Relaxed point defects in Ca5Sr2Zn2As2Se6 (P-3m1)

Each is one defect in a periodic cell, named by the atoms that it adds and removes. Nearby atoms may have rearranged, and its site needn't be the most stable one. Unless it was free, the lattice is the bulk crystal's, which may come from another functional.

One Se vacancy (As14Ca35Se41Sr14Zn14), relaxed in r2SCAN+rVV10:
118
Lattice="8.426 7.2971 0 -6.3195 -18.2428 0 -2.1065 3.6486 -27.9014" pbc="T T T"
Se -2.107 -8.513 -26.22
Se -4.214 -4.865 -26.22
Se 0 -4.865 -26.22
Se -2.107 -1.216 -26.22
Se 2.106 -1.217 -26.22
Se 0 2.432 -26.22
Se 2.106 6.081 -26.22
Sr -6.32 -13.378 -24.343
Sr -4.213 -9.73 -24.343
Sr -2.107 -6.081 -24.343
Sr 0 -2.433 -24.343
Sr -2.107 1.216 -24.343
Sr 2.106 1.216 -24.343
Sr 4.213 4.864 -24.343
Se -6.32 -10.946 -22.468
Se -4.214 -7.298 -22.468
Se -0.001 -7.298 -22.468
Se -2.107 -3.649 -22.468
Se -0.001 -0.001 -22.468
Se 2.106 3.648 -22.468
Se 4.212 7.297 -22.468
Ca -4.214 -12.163 -20.779
Ca -2.107 -8.514 -20.779
Ca -0.001 -4.866 -20.778
Ca -2.107 -1.217 -20.779
Ca 2.106 -1.217 -20.778
Ca -0.001 2.432 -20.778
Ca 4.212 2.432 -20.778
Se -6.32 -13.379 -19.083
Se -4.214 -9.731 -19.083
Se -2.108 -6.082 -19.083
Se -0.001 -2.433 -19.083
Se 2.105 1.215 -19.083
Se 4.212 4.864 -19.083
Se 6.318 8.512 -19.083
Ca -2.107 -10.947 -17.389
Ca -4.214 -7.299 -17.39
Ca -0.001 -7.298 -17.389
Ca -2.107 -3.65 -17.389
Ca 2.105 -3.65 -17.389
Ca -0.002 -0.001 -17.39
Ca 2.106 3.648 -17.39
As -4.213 -12.164 -15.603
As -2.108 -8.515 -15.603
As -0.001 -4.866 -15.604
As -2.108 -1.217 -15.603
As 2.105 -1.218 -15.605
As -0.002 2.431 -15.606
As 4.212 2.431 -15.606
Zn -6.32 -13.381 -14.855
Zn -4.215 -9.733 -14.852
Zn -0.001 -9.731 -14.852
Zn -2.108 -6.084 -14.856
Zn -0.002 -2.434 -14.855
Zn 2.105 1.213 -14.857
Zn 4.213 4.862 -14.852
Zn -4.209 -12.161 -13.033
Zn -2.108 -8.512 -13.034
Zn 0.001 -4.862 -13.033
Zn 2.107 -1.216 -13.036
Zn -0.001 2.438 -13.036
Zn 4.218 2.436 -13.036
Zn 6.322 6.087 -13.033
As -4.217 -9.732 -12.281
As 0.001 -9.72 -12.281
As -2.103 -6.079 -12.282
As 2.106 -6.077 -12.282
As 0.001 -2.432 -12.281
As 2.108 1.218 -12.289
As 4.221 4.864 -12.281
Ca -2.105 -10.944 -10.509
Ca 0.001 -7.277 -10.496
Ca -2.089 -3.658 -10.496
Ca 2.091 -3.657 -10.496
Ca 0.001 0.002 -10.51
Ca 4.214 0 -10.509
Ca 2.107 3.65 -10.509
Se -6.322 -15.804 -8.82
Se -4.217 -12.159 -8.819
Se -2.101 -8.508 -8.819
Se 2.104 -1.219 -8.82
Se 4.218 2.433 -8.82
Se 6.323 6.076 -8.819
Ca -4.212 -9.727 -7.129
Ca 0.002 -9.73 -7.129
Ca -2.093 -6.073 -7.143
Ca 2.094 -6.072 -7.143
Ca 0.001 -2.447 -7.143
Ca 2.107 1.217 -7.129
Ca 4.212 4.865 -7.129
Se 0.001 -7.29 -5.454
Se 2.101 -3.651 -5.453
Se 6.326 3.645 -5.453
Se -4.221 -14.589 -5.45
Se -2.106 -10.945 -5.442
Se 0.001 -0.009 -5.449
Se 4.221 0.006 -5.449
Sr -4.215 -12.162 -3.57
Sr -2.105 -8.511 -3.57
Sr 2.106 -8.515 -3.573
Sr 0 -4.864 -3.568
Sr 2.109 -1.216 -3.573
Sr 4.212 2.435 -3.573
Sr 6.321 6.08 -3.57
Se -2.107 -13.378 -1.696
Se 0 -9.729 -1.696
Se -2.107 -6.08 -1.696
Se 2.106 -6.082 -1.696
Se 0.002 -2.432 -1.696
Se 4.213 -2.432 -1.696
Se 2.107 1.216 -1.698
Ca -4.213 -14.595 -0.007
Ca -2.107 -10.946 -0.007
Ca 0 -7.297 -0.006
Ca 2.107 -3.649 -0.006
Ca 0 0 -0.007
Ca 4.212 0 -0.007
Ca 6.319 3.649 -0.006
